Relaxed structures from a DFT study of N on O's site in amorphous In-Ga oxide (In:Ga = 1:1)

They can include metastable forms and reference structures, such as a clean host or a free molecule. Learned potentials proposed many of the starting structures, and made any amorphous part.

A periodic cell (Ga36In36NO107, charge -1), relaxed in r2SCAN:
180
Lattice="13.1988 0 0 0 13.1988 0 0 0 13.1988" pbc="T T T"
O 6.354 3.495 0.108
Ga 7.465 12.248 0.117
In 12.376 9.646 0.184
In 4.848 10.037 0.246
In 7.033 7.56 0.254
Ga 10.508 12.967 0.376
Ga 6.03 1.655 0.512
O 0.69 3.822 0.482
Ga 5.099 4.76 0.536
O 9.044 6.92 0.613
O 2.4 6.195 0.658
O 2.987 9.051 0.689
O 11.82 11.723 0.836
O 1.535 11.893 1.042
O 12.941 1.169 1.292
In 8.9 2.884 1.264
O 10.933 3.498 1.263
In 12.404 4.995 1.253
O 6.562 9.249 1.376
O 5.865 6.144 1.535
O 9.812 0.945 1.62
O 4.783 0.954 1.732
O 4.04 11.176 1.714
Ga 13.179 12.586 1.716
O 0.523 9.431 1.822
O 3.94 4.056 1.865
O 11.997 6.883 1.89
Ga 10.211 7.501 1.897
O 10.706 9.269 1.863
Ga 2.31 10.316 1.904
O 7.122 12.211 1.921
O 7.221 1.953 2.147
Ga 11.854 2.285 2.299
Ga 4.009 2.34 2.615
In 2.873 5.896 2.638
O 8.272 4.24 2.866
Ga 13.164 8.01 2.876
In 5.252 12.282 2.914
O 12.918 3.703 3.054
Ga 6.936 9.322 3.129
In 8.359 0.295 3.185
O 2.381 1.806 3.308
Ga 5.882 6.311 3.405
O 1.117 6.737 3.494
O 12.987 12.34 3.505
O 9.793 6.876 3.579
O 4.231 7.127 3.627
Ga 6.911 3.112 3.679
In 10.648 10.296 3.652
O 9.979 12.266 3.739
Ga 1.267 3.202 3.828
O 2.412 10.151 3.764
O 11.338 1.606 3.863
O 7.053 7.625 3.859
Ga 9.293 5.167 4.037
O 5.133 2.528 4.081
O 8.561 9.765 4.134
O 5.654 10.215 4.085
O 2.504 4.515 4.224
O 12.472 9.022 4.274
Ga 11.499 13.042 4.484
O 8.044 1.936 4.637
O 6.117 4.843 4.554
O 6.986 12.551 4.649
O 4.237 12.922 4.621
In 3.995 8.986 4.737
In 0.665 10.819 4.705
O 10.49 4.254 5.051
In 2.505 0.785 5.198
In 8.736 7.837 5.216
O 0.812 2.303 5.435
In 11.928 2.735 5.546
In 4.249 3.794 5.509
In 1.377 6.215 5.542
O 11.654 11.083 5.478
O 8.457 5.82 5.695
In 7.56 10.813 5.737
O 2.538 7.998 5.821
Ga 5.595 13.021 5.834
O 1.381 12.459 5.897
O 11.552 0.558 6.165
O 13.157 4.696 6.233
Ga 7.74 1.878 6.444
Ga 6.859 5.24 6.532
O 10.266 8.35 6.51
In 12.166 9.063 6.483
O 3.231 2.192 6.614
O 5.982 1.361 6.728
Ga 9.704 4.369 6.736
O 2.882 5.061 6.694
O 5.49 6.745 6.663
O 4.946 9.533 6.677
O 0.827 10.101 6.731
O 7.652 8.885 6.845
O 8.044 3.611 6.896
O 0.207 7.406 7.035
O 5.452 4.195 7.17
O 9.092 11.319 7.202
O 6.322 11.801 7.193
In 1.506 3.371 7.266
In 11.081 12.125 7.318
O 10.971 3.079 7.385
Ga 1.903 8.696 7.449
O 3.779 12.583 7.368
Ga 6.019 8.276 7.515
Ga 1.873 11.7 7.493
O 8.756 0.915 7.632
Ga 4.048 6.085 7.694
Ga 4.691 10.973 7.857
O 10.244 5.572 8.021
In 12.33 5.785 7.954
In 9.404 9.352 8.195
O 2.927 10.268 8.164
In 4.494 1.218 8.262
O 11.501 10.214 8.27
Ga 10.22 1.799 8.425
O 7.257 5.592 8.444
O 2.943 7.414 8.404
O 0.889 4.8 8.717
In 7.853 12.427 8.689
O 11.3 0.369 8.915
O 1.102 2.183 9.035
Ga 5.859 4.23 9.028
O 0.937 12.155 9.037
Ga 8.845 6.124 9.124
O 4.441 2.982 9.271
O 5.904 8.184 9.345
O 4.575 5.558 9.412
O 1.106 9.01 9.41
O 6.278 0.39 9.647
O 9.342 7.813 9.6
O 8.266 10.515 9.701
O 4.991 10.813 9.736
Ga 1.49 0.569 9.85
In 1.499 6.835 9.759
O 12.437 6.828 9.82
In 12.841 10.456 9.925
O 3.345 0.552 9.978
O 9.581 2.558 9.968
Ga 0.792 3.749 10.274
In 2.926 9.816 10.271
O 8.913 13.07 10.435
O 6.794 3.449 10.453
Ga 10.754 0.007 10.635
In 6.619 9.638 10.68
In 7.795 1.6 10.816
O 11.214 11.435 10.809
O 8.992 5.451 10.885
In 4.914 6.936 10.857
O 12.384 3.126 11.026
In 4.866 12.632 11.035
In 3.924 2.638 11.203
O 2.956 7.867 11.226
In 10.498 3.885 11.343
N 1.14 5.433 11.29
In 9.549 10.385 11.496
O 0.948 0.234 11.627
O 1.898 2.848 11.601
Ga 12.766 6.435 11.615
In 9.743 7.277 11.778
O 3.266 11.269 11.789
Ga 7.436 4.465 11.852
O 0.552 10.465 11.851
O 8.153 8.809 11.966
O 10.999 8.928 11.984
O 6.422 5.989 12.092
O 5.452 8.538 12.128
O 11.186 0.851 12.21
O 4.878 1.184 12.243
O 3.932 4.545 12.282
O 6.197 11.348 12.266
O 11.315 5.653 12.43
Ga 1.596 11.87 12.383
O 8.824 3.369 12.475
In 0.06 1.959 12.56
Ga 2.075 4.651 12.708
O 0.265 7.811 12.674
O 7.454 0.834 12.799
Ga 2.081 7.789 12.941
O 9.198 11.729 13.057

A periodic cell (Ga36In36NO107, charge -1), relaxed in HSE06:
180
Lattice="13.1988 0 0 0 13.1988 0 0 0 13.1988" pbc="T T T"
O 6.299 3.492 0.082
Ga 7.429 12.258 0.103
In 12.371 9.64 0.186
In 7.036 7.548 0.261
In 4.872 10.01 0.272
O 0.656 3.822 0.448
Ga 10.469 12.949 0.378
Ga 6.004 1.662 0.502
Ga 5.07 4.755 0.565
O 9.044 6.934 0.625
O 2.379 6.198 0.671
O 2.993 9.048 0.673
O 11.778 11.71 0.847
O 1.491 11.876 1.005
In 12.384 4.999 1.213
O 12.96 1.162 1.269
In 8.941 2.855 1.313
O 10.967 3.466 1.296
O 6.569 9.226 1.387
O 5.876 6.128 1.547
O 9.734 0.886 1.621
O 3.999 11.214 1.632
O 4.76 0.989 1.724
Ga 13.15 12.576 1.693
O 0.514 9.408 1.801
O 3.91 4.07 1.886
O 11.989 6.864 1.902
Ga 10.207 7.496 1.918
O 10.7 9.259 1.898
Ga 2.295 10.318 1.865
O 7.061 12.225 1.905
O 7.21 1.974 2.134
Ga 11.975 2.322 2.32
Ga 4.002 2.354 2.641
In 2.856 5.902 2.649
O 8.317 4.212 2.908
Ga 13.159 8.003 2.874
In 5.191 12.269 2.887
O 12.99 3.738 3.043
In 8.297 0.265 3.185
Ga 6.895 9.334 3.155
O 2.386 1.836 3.369
Ga 5.878 6.316 3.419
O 1.125 6.757 3.515
O 12.951 12.315 3.48
O 9.774 6.87 3.592
O 4.222 7.122 3.62
Ga 6.926 3.107 3.682
O 2.386 10.158 3.726
In 10.631 10.304 3.653
O 11.403 1.603 3.845
O 9.938 12.261 3.775
Ga 1.286 3.23 3.902
O 7.028 7.645 3.887
O 5.53 10.213 3.973
O 5.138 2.586 4.082
Ga 9.319 5.158 4.074
O 8.536 9.773 4.147
O 2.52 4.546 4.263
O 12.475 9.03 4.263
Ga 11.478 13.037 4.465
O 8.037 1.895 4.622
O 6.143 4.864 4.573
O 4.254 12.988 4.564
In 3.964 8.992 4.71
In 0.652 10.82 4.664
O 6.965 12.5 4.683
O 10.525 4.241 5.077
In 2.548 0.793 5.234
In 8.716 7.84 5.222
O 0.803 2.32 5.484
In 4.27 3.814 5.534
O 11.651 11.076 5.469
In 11.918 2.68 5.582
In 1.399 6.223 5.552
O 8.486 5.828 5.717
O 2.541 8.008 5.822
In 7.696 10.873 5.78
O 1.425 12.444 5.877
Ga 5.545 12.964 5.883
O 11.558 0.532 6.149
O 13.192 4.733 6.255
Ga 7.745 1.859 6.431
Ga 6.886 5.229 6.541
O 10.254 8.371 6.498
In 12.151 9.055 6.452
O 3.237 2.22 6.625
O 6.009 1.335 6.716
O 2.91 5.079 6.721
O 5.524 6.743 6.7
O 4.934 9.53 6.66
O 0.807 10.088 6.692
Ga 9.732 4.356 6.755
O 7.673 8.912 6.848
O 8.071 3.598 6.851
O 0.215 7.435 7.029
O 5.481 4.186 7.186
O 6.416 11.734 7.236
O 3.998 12.635 7.226
In 1.518 3.398 7.282
O 9.162 11.323 7.252
In 11.124 12.12 7.332
O 10.961 3.04 7.401
Ga 1.896 8.693 7.444
Ga 6.035 8.307 7.497
Ga 1.721 11.625 7.469
O 8.743 0.913 7.649
Ga 4.073 6.104 7.711
Ga 4.711 10.984 7.826
O 10.29 5.553 8.037
In 12.365 5.814 7.957
O 2.916 10.347 8.114
In 9.425 9.346 8.212
In 4.548 1.236 8.258
O 11.536 10.198 8.254
O 2.951 7.433 8.408
Ga 10.194 1.787 8.46
O 7.302 5.559 8.451
O 0.896 4.81 8.733
In 7.861 12.416 8.708
O 11.28 0.357 8.924
O 1.088 2.199 9.027
Ga 5.884 4.238 9.042
O 0.858 12.177 8.997
Ga 8.882 6.113 9.131
O 4.485 2.97 9.309
O 5.917 8.199 9.334
O 4.602 5.568 9.424
O 1.146 9.047 9.397
O 9.376 7.803 9.596
O 6.271 0.373 9.661
O 8.271 10.5 9.718
O 4.968 10.794 9.717
Ga 1.484 0.577 9.81
In 1.528 6.844 9.773
O 12.492 6.87 9.807
O 3.333 0.5 9.88
In 12.829 10.436 9.928
O 9.567 2.544 10.007
In 2.973 9.814 10.224
Ga 0.778 3.758 10.281
O 8.899 13.077 10.431
O 6.83 3.454 10.463
Ga 10.736 13.168 10.639
In 6.614 9.646 10.678
In 7.76 1.582 10.801
In 4.95 6.955 10.847
O 11.167 11.39 10.768
O 9.016 5.452 10.891
O 12.368 3.139 11.042
In 4.826 12.63 11.018
In 3.917 2.664 11.222
O 2.981 7.875 11.213
N 1.142 5.445 11.288
In 10.479 3.879 11.364
In 9.533 10.354 11.518
O 0.948 0.244 11.588
O 1.892 2.85 11.585
Ga 12.772 6.453 11.602
O 3.211 11.281 11.718
In 9.73 7.264 11.796
Ga 7.424 4.453 11.891
O 0.476 10.492 11.851
O 8.141 8.785 11.955
O 10.973 8.909 12.032
O 6.435 5.999 12.09
O 5.461 8.544 12.126
O 11.181 0.803 12.211
O 4.833 1.173 12.223
O 3.908 4.54 12.31
O 6.162 11.345 12.257
Ga 1.566 11.87 12.347
O 11.331 5.659 12.421
In 0.056 1.948 12.537
O 8.836 3.434 12.557
Ga 2.055 4.659 12.713
O 0.28 7.825 12.651
O 7.409 0.837 12.775
Ga 2.092 7.783 12.928
O 9.154 11.722 13.039
